Relaxed structures: CoAl(110) on Al-ended V2AlC(0001) (211 MAX structure)

The metal film is strained to fit the substrate, and the learned potential PET-MAD placed it. DFT then relaxed the substrate's upper half and the film's two nearest planes, with the rest of the film rigid.

The substrate's slab alone (20 Al, 20 C and 40 V atoms), relaxed in r2SCAN+rVV10:
80
Lattice="4.32 2.4941 0 -7.1999 12.4706 0 0 0 30.1087" pbc="T T F"
V -0.002 1.665 5.5
V 2.878 1.665 5.5
V -1.442 4.159 5.5
V 1.438 4.159 5.5
V -2.882 6.653 5.5
V -0.002 6.653 5.5
V -4.322 9.148 5.5
V -1.442 9.148 5.5
V -5.762 11.642 5.5
V -2.882 11.642 5.5
C 1.438 2.496 6.545
C 4.318 2.496 6.545
C -0.002 4.99 6.545
C 2.878 4.99 6.545
C -1.442 7.484 6.545
C 1.438 7.484 6.545
C -2.882 9.979 6.545
C -0.002 9.979 6.545
C -4.322 12.473 6.545
C -1.442 12.473 6.545
V 1.438 0.833 7.695
V -0.002 3.327 7.695
V 2.878 3.327 7.695
V -1.442 5.821 7.695
V 1.438 5.821 7.695
V -2.882 8.315 7.695
V -0.002 8.315 7.695
V -4.322 10.809 7.695
V -1.442 10.809 7.695
V -2.882 13.304 7.695
Al 0 1.663 9.853
Al 2.88 1.663 9.853
Al -1.44 4.157 9.853
Al 1.44 4.157 9.853
Al -2.88 6.651 9.853
Al 0 6.651 9.853
Al -4.32 9.145 9.853
Al -1.44 9.145 9.853
Al -5.76 11.639 9.853
Al -2.88 11.639 9.853
V 1.44 0.831 12.003
V 0 3.326 12.003
V 2.88 3.326 12.003
V -1.44 5.82 12.003
V 1.44 5.82 12.003
V -2.88 8.314 12.003
V 0 8.314 12.003
V -4.32 10.808 12.003
V -1.44 10.808 12.003
V -2.88 13.302 12.003
C 0 0 13.129
C -1.44 2.494 13.129
C 1.44 2.494 13.129
C -2.88 4.988 13.129
C 0 4.988 13.129
C -4.32 7.482 13.129
C -1.44 7.482 13.129
C -5.76 9.977 13.129
C -2.88 9.977 13.129
C -4.32 12.471 13.129
V 0 1.663 14.257
V 2.88 1.663 14.257
V -1.44 4.157 14.257
V 1.44 4.157 14.257
V -2.88 6.651 14.257
V 0 6.651 14.257
V -4.32 9.145 14.257
V -1.44 9.145 14.257
V -5.76 11.639 14.257
V -2.88 11.639 14.257
Al 1.441 0.833 16.409
Al 0.001 3.327 16.409
Al 2.881 3.327 16.409
Al -1.439 5.821 16.409
Al 1.441 5.821 16.409
Al -2.879 8.315 16.409
Al 0.001 8.315 16.409
Al -4.319 10.809 16.409
Al -1.439 10.809 16.409
Al -2.879 13.303 16.409

The strained film alone (24 Al and 24 Co atoms), relaxed in r2SCAN+rVV10:
48
Lattice="4.32 2.4941 0 -7.1999 12.4706 0 0 0 30.1087" pbc="T T F"
Al 1.697 3.206 18.704
Al -0.943 4.453 18.704
Al 0.737 8.194 18.704
Al -1.903 9.441 18.704
Al -4.543 10.688 18.704
Al -2.863 14.429 18.704
Co -0.462 1.957 18.835
Co 1.218 5.699 18.835
Co -1.422 6.946 18.835
Co -4.062 8.193 18.835
Co -2.382 11.934 18.835
Co -5.022 13.181 18.835
Al 0.854 1.331 20.71
Co 3.015 2.578 20.748
Co 0.375 3.825 20.748
Co -2.265 5.072 20.748
Al 2.534 5.072 20.71
Al -0.106 6.319 20.71
Al -2.746 7.566 20.71
Co -0.584 8.813 20.748
Co -3.224 10.06 20.748
Co -5.864 11.307 20.748
Al -1.066 11.308 20.71
Al -3.705 12.555 20.71
Co -0.464 1.955 22.679
Al 1.696 3.202 22.679
Al -0.944 4.449 22.679
Co 1.216 5.696 22.679
Co -1.424 6.943 22.679
Co -4.064 8.19 22.679
Al 0.736 8.19 22.679
Al -1.904 9.437 22.679
Al -4.544 10.684 22.679
Co -2.384 11.931 22.679
Co -5.024 13.178 22.679
Al -2.864 14.425 22.679
Al 0.856 1.331 24.672
Co 3.016 2.578 24.672
Co 0.376 3.825 24.672
Co -2.264 5.072 24.672
Al 2.536 5.072 24.672
Al -0.104 6.32 24.672
Al -2.744 7.567 24.672
Co -0.584 8.814 24.672
Co -3.224 10.061 24.672
Co -5.864 11.308 24.672
Al -1.064 11.308 24.672
Al -3.704 12.555 24.672
